Relaxed structures: Pnma Cd2GeAs4(001) on C2/c LuNbO4(010)

1 cell of Cd2GeAs4(001) on 2 of LuNbO4(010), with [100] along [100]; the film is strained by +0.7% and −4.2% in the plane and +1.7% along its normal. The learned potential PET-MAD placed the film on the substrate, for up to three pairs of terminations. DFT then relaxed up to 6 Å on each side of the interface, with the rest of the substrate held and the rest of the film rigid, and the same atoms of each slab alone.

The interface (32 As, 16 Cd, 8 Ge, 16 Lu, 16 Nb and 64 O atoms), relaxed in r2SCAN+rVV10:
152
Lattice="-4.6729 5.1506 0 -5.365 -5.1506 0 0 0 60.48" pbc="T T F"
O -5.234 -1.094 6.921
O -7.309 1.109 6.917
O -2.29 1.109 6.917
O -4.888 4.057 6.921
Lu -3.941 -2.572 7.917
Nb -6.276 0.005 7.949
Nb -1.257 0.005 7.949
Lu -3.595 2.579 7.917
O -5.396 -3.905 8.793
O -7.494 -1.245 8.787
O -2.475 -1.245 8.787
O -5.05 1.246 8.793
O -4.931 -1.305 9.593
O -7.613 1.306 9.589
O -2.594 1.306 9.589
O -4.585 3.845 9.593
Nb -8.783 0.002 10.369
Nb -3.764 0.002 10.369
Lu -6.446 -2.574 10.604
Lu -6.1 2.576 10.604
O -5.319 -4.286 11.483
O -7.574 -0.865 11.481
O -2.555 -0.865 11.481
O -4.973 0.864 11.483
O -5.149 -1.707 12.325
O -7.399 1.707 12.325
O -2.38 1.707 12.325
O -4.803 3.443 12.325
Lu -6.274 0 13.235
Lu -1.255 0 13.235
Nb -3.937 -2.575 13.433
Nb -3.591 2.575 13.433
O -5.084 -3.866 14.269
O -7.809 -1.284 14.269
O -2.79 -1.284 14.269
O -4.738 1.284 14.269
O -5.3 -1.284 14.951
O -7.248 1.284 14.951
O -2.229 1.284 14.951
O -4.954 3.867 14.951
Nb -6.447 -2.575 15.787
Nb -6.101 2.575 15.787
Lu -8.783 0 15.984
Lu -3.764 0 15.984
O -5.235 -3.443 16.895
O -7.658 -1.707 16.895
O -2.639 -1.707 16.895
O -4.889 1.707 16.895
O -5.062 -0.868 17.68
O -7.485 0.868 17.68
O -2.466 0.868 17.68
O -4.716 4.283 17.68
Lu -3.937 -2.575 18.591
Lu -3.591 2.575 18.591
Nb -6.274 0 18.788
Nb -1.255 0 18.788
O -5.473 -3.86 19.624
O -7.421 -1.291 19.624
O -2.402 -1.291 19.624
O -5.127 1.291 19.624
O -4.911 -1.291 20.306
O -7.636 1.291 20.306
O -2.617 1.291 20.306
O -4.565 3.86 20.306
Nb -8.783 0 21.142
Nb -3.764 0 21.142
Lu -6.447 -2.575 21.339
Lu -6.101 2.575 21.339
O -5.322 -4.283 22.25
O -7.572 -0.868 22.25
O -2.553 -0.868 22.25
O -4.976 0.868 22.25
O -5.155 -1.696 23.048
O -7.393 1.708 23.049
O -2.375 1.697 23.049
O -4.81 3.442 23.051
Lu -6.269 0.002 23.948
Lu -1.261 -0.001 23.948
Nb -3.94 -2.569 24.147
Nb -3.591 2.567 24.15
O -5.115 -3.868 24.929
O -7.783 -1.28 24.93
O -2.777 -1.27 24.959
O -4.749 1.267 24.96
O -5.235 -1.315 25.737
O -7.323 1.304 25.69
O -2.291 1.31 25.74
O -4.886 3.855 25.696
Lu -8.773 -0.008 26.546
Nb -6.122 2.597 26.506
Nb -6.432 -2.59 26.578
Lu -3.774 0.008 26.678
O -5.348 -3.699 27.562
O -7.51 -1.464 27.578
O -2.443 -1.503 27.598
O -5.126 1.53 27.598
As -5.108 -1.031 29.444
As -2.682 1.345 29.43
Cd -6.677 0.793 30.387
Cd -4.338 3.112 30.374
Ge -6.09 -2.948 30.621
As -3.107 -0.638 30.788
As -9.182 0.457 31.121
As -5.605 2.053 32.521
As -6.975 -2.042 32.773
Ge -4.009 0.3 32.896
Cd -4.835 4.437 33.44
Cd -8.004 1.445 33.474
As -4.919 -1.67 34.034
As -2.012 1.079 34.067
As -7.227 0.919 36
As -4.405 3.657 35.981
Cd -5.585 -1.08 36.557
Cd -2.631 1.797 36.584
As -9.302 0.551 37.228
Ge -6.369 2.886 37.194
As -3.273 -0.523 37.738
As -6.8 -2.178 38.771
Ge -8.393 -0.448 39.305
As -5.461 1.889 39.271
Cd -4.488 -1.621 39.949
Cd -2.072 0.65 39.924
As -7.532 1.516 40.501
As -4.985 3.929 40.523
As -5.19 -1.056 42.479
As -2.648 1.362 42.45
Cd -6.825 0.949 43.034
Cd -4.418 3.224 43.053
Ge -6.049 -3.025 43.666
As -3.113 -0.682 43.702
As -9.138 0.391 44.206
As -5.606 2.05 45.24
As -6.956 -2.027 45.743
Ge -4.02 0.311 45.78
Cd -7.921 1.491 46.417
Cd -4.968 4.372 46.398
As -4.885 -1.654 46.973
As -2.063 1.085 46.999
As -7.23 0.941 48.925
As -4.389 3.635 48.897
Cd -5.637 -1.071 49.473
Cd -2.567 1.838 49.508
As -9.324 0.554 50.107
Ge -6.343 2.871 50.128
As -3.268 -0.526 50.514
As -6.884 -2.087 51.738
Ge -8.464 -0.322 52.276
As -5.461 1.983 52.276
Cd -4.381 -1.947 52.506
Cd -1.869 0.571 52.525
As -7.466 1.469 53.611
As -4.945 3.975 53.624

The strained slab of Pnma Cd2GeAs4(001) alone (32 As, 16 Cd and 8 Ge atoms), relaxed in r2SCAN+rVV10:
56
Lattice="-4.6729 5.1506 0 -5.365 -5.1506 0 0 0 38.4" pbc="T T F"
As -5.123 -1.093 7.041
As -2.632 1.382 7.023
Cd -4.237 3.116 8.147
Cd -6.698 0.653 8.157
Ge -6.125 -2.91 8.364
As -3.147 -0.578 8.411
As -9.22 0.483 8.91
As -5.634 2.064 10.194
As -6.993 -2.025 10.523
Ge -4.033 0.321 10.567
Cd -8.019 1.472 11.205
Cd -4.881 4.439 11.171
As -4.922 -1.638 11.745
As -2.053 1.081 11.779
As -7.239 0.926 13.713
As -4.417 3.664 13.694
Cd -5.597 -1.074 14.27
Cd -2.643 1.803 14.297
As -9.314 0.557 14.941
Ge -6.381 2.892 14.906
As -3.286 -0.517 15.45
As -6.812 -2.172 16.484
Ge -8.405 -0.441 17.018
As -5.473 1.895 16.984
Cd -2.084 0.656 17.637
Cd -4.5 -1.615 17.662
As -7.545 1.522 18.214
As -4.997 3.935 18.236
As -5.202 -1.049 20.192
As -2.66 1.368 20.163
Cd -6.837 0.955 20.747
Cd -4.43 3.23 20.766
Ge -6.061 -3.019 21.379
As -3.125 -0.676 21.415
As -9.15 0.397 21.919
As -5.618 2.056 22.953
As -6.968 -2.021 23.456
Ge -4.033 0.317 23.493
Cd -7.933 1.497 24.13
Cd -4.98 4.378 24.111
As -4.898 -1.648 24.686
As -2.076 1.091 24.712
As -7.242 0.947 26.638
As -4.402 3.641 26.609
Cd -5.649 -1.065 27.186
Cd -2.579 1.845 27.221
As -9.336 0.56 27.82
Ge -6.355 2.877 27.841
As -3.28 -0.52 28.226
As -6.896 -2.081 29.451
Ge -8.477 -0.316 29.989
As -5.474 1.989 29.989
Cd -4.393 -1.94 30.218
Cd -1.881 0.577 30.238
As -7.478 1.475 31.324
As -4.957 3.981 31.337
